Relaxed structures: P63/mmc Mg(0001) on P4/mmm FePd(101)

3 cells of Mg(0001) on 2 of FePd(101), with [01-10] along [1-1-1]; the film is strained by −0.8% and −2.4% in the plane and +0.9% along its normal. The learned potential PET-MAD placed the film on the substrate, for up to three pairs of terminations. DFT then relaxed up to 6 Å on each side of the interface, with the rest of the substrate held and the rest of the film rigid, and the same atoms of each slab alone.

The interface (Fe12Mg15Pd12), relaxed in r2SCAN+rVV10:
39
Lattice="2.6999 4.5977 0 -2.6999 4.5977 0 0 0 38.4" pbc="T T F"
Fe 0 1.268 7.344
Pd -1.35 3.567 7.344
Pd 1.35 3.567 7.344
Fe 0 5.866 7.344
Fe 0 2.853 9.53
Pd -1.35 5.152 9.53
Pd 1.35 5.152 9.53
Fe 0 7.451 9.53
Fe 0 4.439 11.715
Pd -1.35 6.738 11.715
Pd 1.35 6.738 11.715
Fe 0 9.037 11.715
Fe -0.021 1.419 13.923
Pd -1.35 3.737 13.871
Pd 1.35 3.707 13.9
Fe 0.02 6.016 13.92
Fe -0.097 2.93 16.03
Fe 0.098 7.529 16.025
Pd -1.351 5.312 16.081
Pd 1.348 5.183 16.155
Pd 1.356 2.639 18.142
Fe -2.548 4.717 18.281
Fe -0.157 4.711 18.28
Pd 1.353 6.832 18.386
Mg -1.397 6.404 20.531
Mg -1.388 3.438 20.636
Mg 1.322 4.934 20.581
Mg 0.4 3.384 23.2
Mg -2.312 4.926 23.216
Mg 0.383 6.451 23.206
Mg -1.39 3.386 25.808
Mg 1.31 4.919 25.808
Mg -1.39 6.451 25.808
Mg 0.397 3.385 28.422
Mg -2.302 4.918 28.422
Mg 0.397 6.45 28.422
Mg -1.387 3.385 31.058
Mg 1.312 4.918 31.058
Mg -1.387 6.45 31.058

The strained slab of P63/mmc Mg(0001) alone (Mg15), relaxed in r2SCAN+rVV10:
15
Lattice="2.6999 4.5977 0 -2.6999 4.5977 0 0 0 24" pbc="T T F"
Mg -1.398 2.843 6.699
Mg 1.301 4.376 6.7
Mg -1.399 5.909 6.702
Mg 0.379 2.844 9.368
Mg -2.32 4.376 9.366
Mg 0.38 5.909 9.366
Mg -1.401 2.844 11.997
Mg 1.299 4.376 11.997
Mg -1.401 5.909 11.997
Mg 0.386 2.842 14.611
Mg -2.313 4.375 14.611
Mg 0.386 5.907 14.611
Mg -1.399 2.842 17.247
Mg 1.301 4.375 17.247
Mg -1.399 5.908 17.247
